Relaxed surfaces of Hf5ZrN3 (C2/m)

Miller indices refer to the conventional cell with roughly a = 10.0 Å, b = 7.6 Å, c = 8.3 Å, beta = 116.2°. A slab's termination, or an adsorbate's site, needn't be the most stable one. Unless it was free, the lattice is the bulk crystal's, which may come from another functional.

A (001) slab (40 Hf, 24 N and 8 Zr atoms), relaxed in r2SCAN with the first 26 atoms held:
72
Lattice="6.2563 0 0 -2.7999 12.0257 0 0 0 29.8247" pbc="T T F"
N 1.95 1.468 12.44
N 3.678 7.481 12.44
Zr 5.004 3.768 13.456
Zr 0.476 9.781 13.456
Hf 3.725 0.881 13.672
Hf 1.876 3.336 13.672
N 0.552 5.127 13.681
Hf -0.804 6.894 13.672
Hf 3.604 9.349 13.672
N 2.281 11.14 13.681
Hf 0.593 0.446 13.903
Hf 2.321 6.459 13.903
N 3.644 2.744 14.912
N -0.884 8.757 14.912
Hf 0.439 5.042 15.922
Hf 2.167 11.055 15.922
N 0.479 0.361 16.144
N 2.207 6.374 16.144
Hf 5.412 2.152 16.153
Hf 3.563 4.607 16.153
Hf 0.884 8.165 16.153
Hf -0.965 10.62 16.153
Zr 2.284 1.72 16.369
Zr 4.012 7.733 16.369
N -0.918 4.02 17.385
N 0.81 10.033 17.385
N 2.045 10.984 7.942
Hf 1.611 1.222 8.627
N 3.317 2.486 8.586
Hf 3.33 7.155 8.628
N -1.241 8.484 8.588
Hf 4.727 0.804 8.804
Hf 0.178 6.791 8.84
Hf 3.763 10.307 8.813
Hf 2.071 4.295 8.865
Zr 0.568 9.861 8.862
Zr 5.141 3.906 8.967
N 0.22 0.156 9.972
N 1.966 6.189 9.994
Hf 3.283 2.486 10.997
Hf -1.226 8.466 10.984
N 0.582 9.867 11.134
Hf 0.152 2.052 11.19
N 5.102 3.838 11.191
Hf 3.739 5.587 11.204
Hf 1.899 8.086 11.161
Hf -0.771 11.607 11.174
Hf 0.608 5.183 11.428
Hf 2.357 11.195 11.5
Hf 0.403 0.306 18.324
Hf 2.151 6.318 18.397
Hf -0.98 5.914 18.62
N 3.915 7.663 18.634
Hf 2.608 9.449 18.635
N 2.177 1.634 18.691
Hf 0.86 3.416 18.664
Hf 0.731 11.919 18.651
Hf 3.986 3.035 18.841
Hf -0.523 9.015 18.827
N 0.793 5.312 19.831
N 2.54 11.346 19.853
Zr 3.875 7.595 20.858
Hf 5.253 1.194 21.012
Zr 2.191 1.64 20.963
Hf 2.582 4.71 20.985
Hf 0.689 7.206 20.96
Hf -1.968 10.697 21.02
N 4.001 3.017 21.236
Hf -0.57 4.346 21.197
N -0.557 9.015 21.239
Hf 1.149 10.279 21.198
N 0.715 0.517 21.883

A (221) slab (50 Hf, 30 N and 10 Zr atoms), relaxed in r2SCAN with the first 36 atoms held:
90
Lattice="6.2563 0 0 -1.2593 18.0923 0 0 0 26.3268" pbc="T T F"
N 3.373 2.59 11.437
N 5.081 8.609 11.406
N 0.469 14.646 11.421
Hf 0.362 0.266 12.427
Hf 2.024 6.303 12.428
Hf 3.684 12.34 12.427
Hf 5.152 6.741 12.647
Zr 3.276 9.204 12.649
Hf 3.486 0.705 12.651
Hf 1.604 3.171 12.655
N 0.247 4.956 12.654
N 1.916 10.984 12.653
Zr 0.556 12.765 12.657
Hf 4.935 15.228 12.659
N 3.584 17.012 12.652
Hf 4.729 3.61 12.879
Hf 0.148 9.628 12.879
Hf 1.808 15.665 12.878
N 1.718 1.286 13.869
N 3.363 7.323 13.885
N 5.007 13.359 13.9
Hf 0.321 5.017 14.89
Hf 1.996 11.036 14.89
Hf 3.658 17.073 14.891
Zr -0.087 1.881 15.112
N 4.809 3.661 15.116
Zr 3.45 5.442 15.121
Hf 1.573 7.905 15.122
N 0.222 9.69 15.115
Hf 5.121 11.474 15.114
Hf 3.239 13.941 15.118
N 1.882 15.725 15.117
Hf 0.53 17.51 15.111
Hf 3.041 2.306 15.342
Hf 4.702 8.342 15.342
Hf 0.107 14.38 15.342
N 2.017 1.522 7.565
Hf 3.761 2.84 7.616
N 3.666 7.566 7.562
Hf 5.386 8.895 7.613
N -0.917 13.587 7.565
Hf 0.829 14.901 7.606
Hf 0.646 3.246 7.825
Zr 4.99 5.775 7.777
Zr 2.277 9.298 7.779
Hf 0.356 11.803 7.827
Hf 3.965 15.314 7.813
Hf 2.047 17.824 7.81
Hf 0.235 0.18 7.994
Hf 1.92 6.203 7.997
Hf 3.552 12.257 8.001
N 2.179 15.924 8.945
N 5.096 3.875 8.952
N 0.469 9.909 8.969
Hf 2.069 1.573 9.979
Hf 3.736 7.604 9.972
Hf -0.86 13.637 9.982
N 0.268 0.201 10.184
Zr 5.193 1.997 10.189
Hf 3.313 4.467 10.176
N 1.938 6.231 10.18
Hf 0.597 8.028 10.165
Hf 4.963 10.504 10.179
N 3.587 12.267 10.187
Hf 2.266 14.065 10.177
Zr 0.387 16.532 10.171
Hf 0.171 4.897 10.396
Hf 1.828 10.925 10.394
Hf 3.507 16.949 10.395
N 1.628 6.02 16.377
N 3.33 12.044 16.352
N 4.973 18.069 16.367
Hf 4.845 3.693 17.396
Hf 0.279 9.705 17.39
Hf 1.909 15.774 17.386
Hf 4.457 0.603 17.521
Hf 1.76 4.149 17.534
Hf -0.129 6.627 17.536
Hf 3.451 10.172 17.514
Zr 1.551 12.642 17.574
Zr 5.063 16.201 17.581
Hf 1.348 1.028 17.671
N 3.055 2.333 17.728
Hf 3.014 7.067 17.683
N 4.726 8.358 17.731
Hf 4.705 13.09 17.664
N 0.15 14.397 17.728
N 0.005 4.766 18.388
N 1.707 10.744 18.399
N 3.278 16.868 18.416

A (001) slab (20 Hf, 12 N and 4 Zr atoms), relaxed in r2SCAN with the first 12 atoms held:
36
Lattice="6.2563 0 0 -1.7282 6.0128 0 0 0 28.8154" pbc="T T F"
N 4.306 1.468 12.44
Zr 1.253 3.768 13.456
Hf 2.532 0.881 13.672
Hf 4.38 3.336 13.672
N -0.552 5.127 13.681
Hf 5.664 0.446 13.903
N 2.612 2.744 14.912
Hf -0.439 5.042 15.922
N 5.777 0.361 16.144
Hf 0.844 2.152 16.153
Hf 2.693 4.607 16.153
Zr 3.972 1.72 16.369
N -0.327 4.958 7.927
Hf 4.666 1.198 8.629
N 2.982 2.465 8.602
Hf 1.558 0.769 8.825
Zr 1.146 3.848 8.849
Hf 4.22 4.303 8.825
N 6.052 0.154 9.98
Hf 2.973 2.472 10.991
N 1.149 3.846 11.134
Hf -0.154 2.065 11.179
Hf 2.501 5.59 11.179
Hf -0.626 5.183 11.504
N 0.913 4.024 17.365
Hf 5.842 0.312 18.401
N 4.072 1.645 18.632
Hf -0.872 3.433 18.634
Hf 0.988 5.903 18.634
Hf 2.258 3.011 18.829
N -0.788 5.305 19.835
Zr 4.109 1.617 20.852
Hf 1.046 1.181 20.981
Hf 3.682 4.681 20.981
N 2.283 2.992 21.24
Hf 0.56 4.29 21.198

A (40-1) slab (50 Hf, 30 N and 10 Zr atoms), relaxed in r2SCAN with the first 36 atoms held:
90
Lattice="7.5271 0 0 -3.7636 14.9941 0 0 0 26.3505" pbc="T T F"
Hf 0 4.361 10.987
Zr 3.764 9.363 10.98
Hf 0 14.351 10.989
N 0 2.125 11.183
Hf 2.227 2.119 11.204
Hf 5.3 2.119 11.204
Hf -1.538 7.123 11.209
Hf 1.538 7.123 11.209
N 3.764 7.123 11.209
Hf -2.227 12.126 11.214
N 0 12.12 11.236
Hf 2.227 12.126 11.214
Zr 3.764 4.882 11.439
Hf 0 9.884 11.431
Hf 3.764 14.888 11.43
N 3.764 1.06 12.441
N 0 6.062 12.448
N 3.764 11.058 12.445
Zr 0 2.241 13.451
Hf 3.764 7.229 13.459
Hf 0 12.233 13.458
N 0 0 13.68
Hf 2.226 0 13.68
Hf 5.301 0 13.68
Hf 1.537 5.004 13.685
N 3.764 4.998 13.707
Hf 5.991 5.004 13.685
Hf -2.227 9.99 13.675
N 0 9.996 13.653
Hf 2.227 9.99 13.675
Hf 3.764 2.761 13.902
Hf 0 7.766 13.901
Zr 3.764 12.753 13.909
N 0 3.936 14.915
N 3.764 8.932 14.912
N 0 13.934 14.919
N 0 10.234 7.906
N 0 0.28 7.954
N 3.764 5.271 7.954
Zr 3.764 1.495 8.579
N 0 4.333 8.602
N 3.764 9.327 8.559
Hf 3.764 11.472 8.635
N 0 14.324 8.612
Hf 0 6.477 8.65
Hf 2.208 4.258 8.816
Hf 5.319 4.258 8.816
Hf -1.549 9.235 8.787
Hf 1.549 9.235 8.787
Hf -2.209 14.249 8.812
Hf 2.209 14.249 8.812
Hf 0 2.08 8.916
Hf 3.764 7.068 8.921
Zr 0 12.046 8.9
N 3.764 3.2 9.96
N 0 8.204 9.964
N 3.764 13.207 9.965
Hf 0 0.11 15.942
Hf 3.764 5.113 15.944
Zr 0 10.12 15.932
N 3.764 2.891 16.139
Hf 1.546 2.862 16.162
Hf 5.981 2.862 16.162
N 0 7.891 16.152
Hf 2.219 7.862 16.157
Hf 5.308 7.862 16.157
Hf -1.542 12.869 16.181
Hf 1.542 12.869 16.181
N 3.764 12.889 16.186
Hf 3.764 0.627 16.366
Zr 0 5.612 16.366
Hf 3.764 10.61 16.363
N 0 1.815 17.373
N 3.764 6.819 17.375
N 0 11.813 17.388
Hf 0 7.932 18.344
Zr 3.764 2.953 18.376
Hf 3.764 12.924 18.363
Hf 1.568 0.764 18.522
Hf 5.959 0.764 18.522
Hf 2.19 5.774 18.53
Hf 5.337 5.774 18.53
Hf -1.568 10.743 18.517
Hf 1.568 10.743 18.517
Hf 0 3.507 18.741
Hf 3.764 8.508 18.722
N 3.764 0.705 18.765
N 0 5.693 18.805
N 3.764 10.694 18.769
Zr 0 13.496 18.786

A (310) slab (40 Hf, 24 N and 8 Zr atoms), relaxed in r2SCAN with the first 36 atoms held:
72
Lattice="8.2501 0 0 2.1943 12.1507 0 0 0 24.9983" pbc="T T F"
Hf 0.775 0.782 10.292
Hf 6.97 3.177 10.288
Zr 4.263 4.828 10.282
Hf 2.194 7.225 10.286
Hf 7.743 8.881 10.289
Hf 5.669 11.275 10.283
N 2.835 1.105 11.106
N 6.971 1.116 11.132
N 2.194 5.156 11.108
N 6.319 5.156 11.108
N 5.668 9.197 11.085
N 9.804 9.208 11.111
Hf 4.895 1.432 11.928
Hf 2.194 3.088 11.931
Zr 8.375 5.485 11.935
Hf 5.669 7.136 11.928
Hf 3.614 9.531 11.925
Hf 9.164 11.189 11.934
Hf 2.194 0.23 13.067
Hf 7.743 1.887 13.071
Hf 5.669 4.281 13.064
Hf 2.969 5.938 13.074
Hf 9.164 8.333 13.07
Zr 6.458 9.984 13.063
N 1.554 2.213 13.892
N 5.668 2.203 13.866
N 5.029 6.262 13.887
N 9.165 6.272 13.914
N 4.389 10.313 13.89
N 8.514 10.313 13.89
Hf 5.669 0.142 14.71
Hf 3.614 2.537 14.706
Hf 0.914 4.194 14.716
Hf 7.09 6.588 14.709
Hf 4.389 8.244 14.713
Zr 2.32 10.642 14.717
Hf 8.347 2.021 7.708
Hf 5.625 3.642 7.701
Hf 3.57 6.067 7.699
Hf 9.106 7.697 7.716
Hf 7.057 10.121 7.709
Zr 4.329 11.717 7.657
N 3.485 4.008 8.214
N 7.643 4.056 8.248
N 2.871 8.112 8.24
N 4.143 0.002 8.256
N 6.97 8.071 8.257
N 2.21 12.125 8.26
Zr 6.17 0.434 9.091
Hf 3.365 1.98 9.095
Hf 1.406 4.481 9.104
Hf 6.863 6.031 9.105
Hf 4.883 8.528 9.098
Hf 2.093 10.084 9.115
Hf 1.023 1.338 15.903
Zr 6.469 2.885 15.907
Hf 4.49 5.385 15.883
Hf 1.7 6.941 15.9
Hf 7.97 9.438 15.893
Hf 5.177 10.988 15.895
N 4.373 3.344 16.739
N 8.496 3.317 16.742
N 7.863 7.399 16.742
N 3.712 7.357 16.759
N 7.19 11.413 16.75
N 3.098 11.461 16.784
Hf 4.292 1.297 17.29
Zr 2.254 3.752 17.341
Hf 7.776 5.348 17.289
Hf 5.727 7.772 17.282
Hf 3.013 9.402 17.299
Hf 9.208 11.828 17.297

A (40-1) slab (50 Hf, 30 N and 10 Zr atoms), relaxed in r2SCAN with the first 27 atoms held:
90
Lattice="7.5271 0 0 -3.7636 14.9941 0 0 0 27.3495" pbc="T T F"
Hf 3.764 0.643 11.423
Zr 0 5.631 11.432
Hf 3.764 10.633 11.424
N 0 1.809 12.434
N 3.764 6.811 12.441
N 0 11.807 12.438
Zr 3.764 2.99 13.444
Hf 0 7.978 13.452
Hf 3.764 12.982 13.451
N 3.764 10.745 13.646
Hf 1.538 0.749 13.673
N 3.764 0.749 13.673
Hf 5.99 0.749 13.673
N 0 5.747 13.7
Hf 2.227 5.753 13.678
Hf 5.3 5.753 13.678
Hf -1.537 10.739 13.668
Hf 1.537 10.739 13.668
Hf 0 3.51 13.895
Hf 3.764 8.515 13.894
Zr 0 13.502 13.902
N 3.764 4.685 14.908
N 0 9.681 14.905
N 3.764 14.683 14.912
Hf 3.764 0.855 15.923
Hf 0 5.859 15.922
Zr 3.764 10.861 15.914
N 0 6.048 8.001
N 0 10.101 8.531
N 0 0.049 8.591
Zr 0 2.199 8.555
N 3.764 5.054 8.582
Hf 3.764 7.276 8.648
Hf 0 12.262 8.612
Hf 1.571 4.997 8.799
Hf 5.956 4.997 8.799
Hf -2.195 10.017 8.831
Hf 2.195 10.017 8.831
Hf -1.564 14.978 8.847
Hf 1.564 14.978 8.847
Hf 0 7.882 8.907
Hf 3.764 2.791 8.975
Zr 3.764 12.798 8.985
N 0 3.94 9.934
N 3.764 8.951 9.977
N 0 13.933 9.994
Hf 0 0.12 10.997
Hf 3.764 5.147 10.989
Zr 0 10.137 10.976
N 0 7.845 11.14
Hf 1.544 2.875 11.168
N 3.764 2.864 11.157
Hf 5.983 2.875 11.168
Hf 2.213 7.887 11.183
Hf 5.314 7.887 11.183
Hf -1.548 12.883 11.196
Hf 1.548 12.883 11.196
N 3.764 12.858 11.225
N 0 3.649 16.173
Hf 2.212 3.606 16.165
Hf 5.316 3.606 16.165
Hf -1.552 8.609 16.167
Hf 1.552 8.609 16.167
N 3.764 8.64 16.228
Hf -2.219 13.619 16.174
N 0 13.626 16.18
Hf 2.219 13.619 16.174
Hf 0 11.353 16.348
Hf 0 1.379 16.361
Zr 3.764 6.339 16.377
N 3.764 2.538 17.357
N 0 7.526 17.405
N 3.764 12.555 17.404
Hf 0 13.701 18.362
Hf 2.2 1.476 18.499
Hf 5.327 1.476 18.499
Zr 0 3.64 18.455
Hf 3.764 8.646 18.472
Hf -2.196 11.504 18.544
Hf 2.196 11.504 18.544
Hf -1.555 6.492 18.586
Hf 1.555 6.492 18.586
Hf 3.764 4.205 18.716
Hf 0 9.269 18.714
N 0 1.412 18.779
N 3.764 6.394 18.81
N 0 11.439 18.76
Zr 3.764 14.269 18.787
N 0 5.472 19.425
N 3.764 10.474 19.368

A (112) slab (40 Hf, 24 N and 8 Zr atoms), relaxed in r2SCAN with the first 36 atoms held:
72
Lattice="6.2563 0 0 -0.0938 16.0224 0 0 0 25.0041" pbc="T T F"
Hf 3.189 3.754 10.289
Hf 0.061 4.243 10.282
Hf 3.162 9.089 10.291
Hf 0.03 9.581 10.287
Hf 3.121 14.441 10.285
Zr -0.007 14.924 10.294
N 4.538 0.002 11.122
N 1.413 2.663 11.111
N 4.528 5.331 11.111
N 1.387 7.998 11.111
N 4.518 10.659 11.1
N 1.353 13.342 11.111
Hf 2.77 1.08 11.935
Hf 5.894 1.573 11.931
Hf 2.738 6.418 11.941
Hf 5.867 6.907 11.934
Zr 2.713 11.76 11.929
Hf 5.841 12.243 11.937
Hf 1.487 3.749 13.067
Zr 4.615 4.232 13.075
Hf 1.461 9.085 13.07
Hf 4.59 9.574 13.063
Hf 1.434 14.42 13.073
Hf 4.558 14.912 13.069
N 5.975 2.65 13.893
N 2.81 5.333 13.904
N 5.941 7.994 13.893
N 2.8 10.661 13.893
N 5.915 13.329 13.893
N 2.79 15.99 13.882
Zr 1.078 1.069 14.71
Hf 4.207 1.551 14.719
Hf 1.042 6.411 14.717
Hf 4.166 6.903 14.713
Hf 1.01 11.749 14.722
Hf 4.139 12.238 14.715
Hf 5.007 3.721 7.703
Hf 1.883 4.254 7.702
Hf 4.937 9.094 7.711
Zr 1.828 9.634 7.674
Hf 4.927 14.43 7.705
Hf 1.803 14.948 7.704
N 0.026 0.032 8.223
N 0.04 5.326 8.239
N 3.065 13.325 8.246
N 3.15 2.631 8.253
N 3.086 8.004 8.256
N 6.178 10.724 8.271
Hf 4.393 1.015 9.116
Hf 1.262 1.645 9.105
Zr 4.365 6.353 9.072
Hf 1.233 6.98 9.108
Hf 4.329 11.705 9.113
Hf 1.188 12.332 9.109
Hf 6.14 3.66 15.895
Hf 2.999 4.287 15.891
Hf 6.095 9.012 15.896
Zr 2.963 9.639 15.932
Hf 6.066 14.348 15.9
Hf 2.935 14.977 15.888
N 1.15 5.268 16.733
N 4.242 7.988 16.748
N 4.263 2.667 16.759
N 1.032 10.666 16.765
N 4.178 13.361 16.751
N 1.045 15.961 16.781
Hf 5.525 1.045 17.3
Hf 2.401 1.562 17.299
Zr 5.5 6.358 17.33
Hf 2.391 6.898 17.293
Hf 5.445 11.738 17.302
Hf 2.321 12.271 17.301

A (31-3) slab (50 Hf, 30 N and 10 Zr atoms), relaxed in r2SCAN with the first 33 atoms held:
90
Lattice="9.7753 0 0 -3.2581 11.9097 0 0 0 26.9589" pbc="T T F"
Hf 1.627 5.267 11.366
Hf 4.88 5.266 11.362
Zr 8.152 5.267 11.364
Hf 0.001 11.661 11.589
Hf 3.259 11.658 11.582
Hf 6.518 11.656 11.574
N 3.259 9.548 12.29
N 6.538 9.542 12.274
N -0.02 9.553 12.307
Hf 0.001 7.439 13.006
Hf 3.259 7.437 12.998
Hf 6.518 7.434 12.991
Zr 1.624 1.919 13.216
Hf 4.896 1.919 13.218
Hf 8.149 1.918 13.215
N -1.629 5.98 13.488
N 1.629 5.981 13.491
N 4.89 5.978 13.484
Hf -1.631 10.041 13.761
Hf 1.622 10.04 13.757
Zr 4.894 10.041 13.759
Hf 0.001 4.525 13.984
Hf 3.259 4.522 13.977
Hf 6.518 4.52 13.969
N -0.02 2.417 14.702
N 3.259 2.412 14.685
N 6.538 2.406 14.669
Hf 0.001 0.303 15.401
Hf 3.259 0.301 15.394
Hf 6.518 0.298 15.386
Zr -1.634 6.692 15.612
Hf 1.638 6.693 15.613
Hf 4.891 6.692 15.61
N 3.222 11.862 8.014
N 6.496 11.862 8.018
Hf 3.243 9.879 8.422
Hf 6.536 9.884 8.432
Zr 4.871 4.21 8.531
N 1.602 8.486 8.537
Hf -0.003 9.911 8.49
Hf 1.635 4.233 8.564
Hf 8.152 4.248 8.574
N -1.596 8.486 8.574
N 4.891 8.469 8.557
Zr 1.631 0.834 8.839
Hf 8.125 0.894 8.796
Hf 4.89 0.812 8.912
Hf 0.005 6.931 9.078
Hf 3.257 6.916 9.093
Hf 6.516 6.924 9.104
N 0.021 4.786 9.857
N 3.248 4.788 9.889
N 6.506 4.79 9.862
Hf 0.01 2.708 10.712
Hf 3.253 2.699 10.722
Hf 6.513 2.715 10.718
Hf -1.629 8.982 10.866
Zr 1.626 8.968 10.857
Hf 4.893 8.98 10.862
N 8.149 1.191 11.034
N 1.624 1.179 11.065
N 4.89 1.189 11.092
N -1.629 10.767 15.886
N 1.63 10.768 15.874
N 4.888 10.79 15.893
Hf 1.628 2.975 16.112
Zr 4.891 2.984 16.127
Hf 8.145 2.977 16.099
Hf 0.003 9.254 16.276
Hf 3.266 9.263 16.275
Hf 6.509 9.268 16.28
N 0.01 7.165 17.117
N 3.271 7.166 17.092
N 6.499 7.176 17.124
Hf -0.001 5.011 17.871
Hf 3.259 5.028 17.887
Hf 6.519 5.017 17.903
Hf -1.615 11.117 18.075
Hf 1.618 11.138 18.06
Zr 4.882 11.218 18.07
N 1.601 3.464 18.407
N 4.918 3.467 18.448
N 8.147 3.465 18.36
Hf -1.633 7.706 18.404
Hf 4.884 7.726 18.409
Hf -0.041 2.018 18.488
Hf 6.562 2.021 18.5
Zr 1.643 7.721 18.452
Hf 3.259 2.068 18.552
N 3.257 0.081 18.949

A (110) slab (20 Hf, 12 N and 4 Zr atoms), relaxed in r2SCAN with the first 12 atoms held:
36
Lattice="6.2563 0 0 -2.8937 7.726 0 0 0 25.7504" pbc="T T F"
Hf -0.124 5.879 11.351
Hf 3.001 6.224 11.703
N -0.01 3.705 11.901
N -1.481 7.571 11.919
Hf 3.189 1.194 12.134
Hf 0.061 1.539 12.482
Zr 4.441 3.873 13.269
Hf 1.313 4.202 13.622
N 4.528 1.696 13.84
N 3.081 5.559 13.84
Hf -1.407 6.916 14.058
Zr 1.721 7.245 14.412
Zr -0.196 1.956 7.529
Hf 3.047 2.645 7.964
N 4.805 3.871 7.992
N 6.152 0.019 8.215
Hf 0.368 4.999 8.381
Zr 3.509 5.608 8.666
Hf 4.449 0.162 9.462
Hf 1.326 0.522 9.779
N 3.093 1.873 9.973
N 1.674 5.715 9.972
Hf 4.94 3.195 10.231
Hf 1.797 3.567 10.605
Hf 2.696 1.831 15.144
Hf -0.436 2.209 15.52
N 1.409 3.529 15.786
N -0.11 7.416 15.821
Hf 3.168 4.882 15.977
Hf 0.051 5.241 16.299
Hf -1.912 7.522 17.071
Hf 4.108 0.432 17.397
N -1.658 5.411 17.566
N -0.304 1.522 17.758
Hf 1.466 2.738 17.799
Hf 4.71 3.461 18.175

A (111) slab (30 Hf, 18 N and 6 Zr atoms), relaxed in r2SCAN with the first 22 atoms held:
54
Lattice="6.2563 0 0 1.6344 11.0477 0 0 0 26.9647" pbc="T T F"
Hf 4.467 0.843 11.28
Hf 1.339 1.319 11.396
N 6.246 5.16 11.534
Hf 4.849 9.024 11.698
Zr 1.721 9.49 11.827
N 3.081 7.753 12.22
Zr 4.441 6.017 12.613
Hf 1.313 6.482 12.743
N 6.173 10.347 12.906
Hf 3.189 3.14 13.044
Hf 6.318 3.615 13.161
N 1.413 1.877 13.565
Hf 2.77 0.137 13.964
Hf 5.894 0.615 14.085
N 4.528 4.459 14.237
Hf 3.162 8.302 14.39
Hf 6.286 8.78 14.51
N 1.387 7.04 14.909
Hf 2.738 5.302 15.314
Hf 5.867 5.777 15.43
N 4.518 9.618 15.569
Hf 1.487 2.435 15.732
N 1.711 0.748 7.931
Hf 6.705 4.482 7.889
Zr 3.61 5.028 7.981
N 4.889 3.277 8.062
Zr 6.144 1.488 8.536
Hf 3.083 2.077 8.642
N 1.698 5.903 8.835
Hf 6.556 9.691 9.162
Hf 3.447 10.196 9.198
N 4.8 8.462 9.445
Hf 6.094 6.667 9.875
Hf 2.951 7.25 10.031
N 0.028 0.003 10.182
Hf 4.944 3.83 10.369
Hf 1.816 4.301 10.508
N 3.117 2.529 10.826
Zr 4.618 2.922 15.878
N 5.979 1.198 16.243
Zr 2.637 10.467 16.597
Hf 5.764 10.996 16.733
N 2.805 3.78 16.924
Hf 1.504 7.525 17.105
Hf 4.632 8.142 17.264
N 5.913 6.351 17.703
Hf 0.996 4.594 17.889
Hf 4.141 5.106 17.985
N 2.73 8.892 18.343
Hf 6.061 1.662 18.38
Hf 2.99 2.239 18.464
N 4.212 0.508 19.053
Hf 7.119 9.844 19.108
Hf 3.985 10.361 19.249

A (010) slab (30 Hf, 18 N and 6 Zr atoms), relaxed in r2SCAN with the first 18 atoms held:
54
Lattice="8.2501 0 0 -3.8615 8.9803 0 0 0 25.6023" pbc="T T F"
Hf 0 0 11.264
Hf -1.28 2.997 11.265
Hf 5.669 5.984 11.265
Hf 5.549 0.615 12.801
N -0.641 1.499 12.801
N 3.474 1.471 12.801
Hf 1.419 2.375 12.801
Zr 4.263 3.6 12.801
N -1.931 4.49 12.801
N 2.194 4.49 12.801
Zr 0.125 5.38 12.801
Hf 2.969 6.605 12.801
N 0.915 7.509 12.801
N 5.029 7.481 12.801
Hf -1.16 8.365 12.801
Hf 0 0 14.339
Hf -1.28 2.997 14.338
Hf 5.669 5.984 14.338
Hf 3.471 1.509 7.651
Hf 2.194 4.49 7.659
Hf 0.918 7.471 7.651
N 0 0 8.979
N 4.125 0 9.039
Zr 6.212 0.901 9.011
Hf 0.748 2.1 9.027
N -1.281 3.023 8.973
Hf 4.924 3.891 9.014
Hf -0.535 5.089 9.014
N 5.669 5.957 8.973
Hf 3.64 6.88 9.027
Zr -1.823 8.079 9.011
N 2.835 2.993 9.068
N 1.554 5.987 9.068
Hf 3.479 1.491 10.581
Hf 2.194 4.49 10.586
Hf 0.91 7.49 10.581
Hf 3.479 1.491 15.022
Hf 2.194 4.49 15.016
Hf 0.91 7.49 15.022
N 2.835 2.993 16.534
N 1.554 5.987 16.534
N 0 0 16.624
N 4.125 0 16.563
Zr 6.212 0.901 16.592
Hf 0.748 2.1 16.576
N -1.281 3.023 16.629
Hf 4.924 3.891 16.588
Hf -0.535 5.089 16.588
N 5.669 5.957 16.629
Hf 3.64 6.88 16.576
Zr -1.823 8.079 16.592
Hf 2.194 4.49 17.944
Hf 3.471 1.509 17.952
Hf 0.918 7.471 17.952

A (11-4) slab (60 Hf, 36 N and 12 Zr atoms), relaxed in r2SCAN with the first 36 atoms held:
108
Lattice="6.2563 0 0 -2.2372 23.094 0 0 0 25.8033" pbc="T T F"
Hf 2.049 5.69 11.372
Hf -0.776 13.389 11.366
Hf 2.653 21.089 11.36
Zr 5.178 5.35 11.715
Hf 2.352 13.056 11.724
Hf -0.479 20.751 11.718
N 4.809 0.158 11.937
N 3.373 3.99 11.938
N 1.975 7.854 11.939
N 0.563 11.705 11.937
N -0.85 15.555 11.935
N 4.009 19.419 11.935
Hf 5.029 10.354 12.149
Hf 1.604 2.658 12.155
Zr 2.204 18.059 12.159
Hf 4.729 2.32 12.514
Hf 1.902 10.021 12.507
Hf -0.924 17.72 12.502
Hf 3.752 7.694 13.296
Hf 0.925 15.395 13.29
Hf -1.916 23.089 13.302
Hf 4.049 15.057 13.648
Zr 1.212 22.749 13.645
Hf 0.624 7.361 13.654
N 0.247 2.159 13.869
N 5.091 6.01 13.867
N 3.678 9.861 13.865
N 2.281 13.724 13.865
N 0.844 17.557 13.867
N -0.593 21.39 13.868
Hf 3.301 4.659 14.079
Zr 0.476 12.365 14.088
Hf 3.895 20.057 14.085
Hf 0.174 4.326 14.437
Hf 3.604 12.025 14.432
Hf 0.763 19.719 14.444
Hf 5.023 1.932 7.571
Hf 2.231 9.648 7.558
Hf -0.635 17.31 7.585
Zr 2.372 16.589 7.922
Hf 1.774 1.197 7.968
N 3.431 7.723 8.012
Hf 5.199 8.905 7.965
N 0.554 15.371 8.025
N 4.005 23.076 7.978
N 4.925 3.879 8.201
N 2.139 11.594 8.169
N -0.745 19.256 8.211
Zr 1.557 6.591 8.335
Hf -1.266 14.286 8.374
Hf 2.151 21.994 8.371
Hf 4.686 5.979 8.71
Hf 1.859 13.667 8.71
Hf -0.974 21.365 8.701
Hf 0.374 3.692 9.472
Hf 3.803 11.39 9.482
Hf 0.973 19.089 9.47
Hf 3.484 3.333 9.793
Zr 0.664 11.021 9.774
Hf 4.083 18.731 9.802
N 1.729 1.998 9.985
N 0.249 5.856 9.96
N 5.12 9.665 9.996
N 3.67 13.557 9.974
N 2.312 17.381 9.972
N 0.843 21.254 9.968
Zr 6.112 0.675 10.245
Hf 3.272 8.372 10.246
Hf 0.459 16.068 10.243
Hf 2.988 0.298 10.629
Hf 0.15 7.988 10.633
Hf 3.586 15.699 10.624
Hf 2.067 2.016 15.179
Hf -0.753 9.726 15.171
Hf 2.665 17.417 15.174
Hf 5.194 1.646 15.56
Hf 2.381 9.343 15.557
Zr -0.458 17.039 15.559
N 3.341 0.333 15.831
N 1.983 4.157 15.829
N 0.534 8.05 15.807
N -0.852 11.858 15.844
N 3.924 15.717 15.819
N 2.573 19.554 15.835
Zr 4.99 6.694 16.029
Hf 2.17 14.381 16.01
Hf -0.666 22.078 16.001
Hf 1.85 6.324 16.321
Hf -0.977 14.023 16.331
Hf 2.443 21.72 16.333
Hf 3.794 4.048 17.093
Hf 0.968 11.736 17.093
Hf -1.866 19.444 17.102
Hf 0.663 3.428 17.43
Hf 1.265 18.815 17.432
Zr 4.096 11.123 17.469
N 3.515 6.121 17.634
N 0.728 13.836 17.602
N 4.161 21.553 17.592
N 5.1 2.344 17.778
Hf 0.454 8.809 17.838
N 2.222 9.992 17.791
Hf 3.88 16.518 17.836
N -0.589 17.733 17.825
Zr 3.282 1.126 17.881
Hf 0.032 0.404 18.218
Hf 3.422 8.067 18.246
Hf 0.63 15.783 18.232
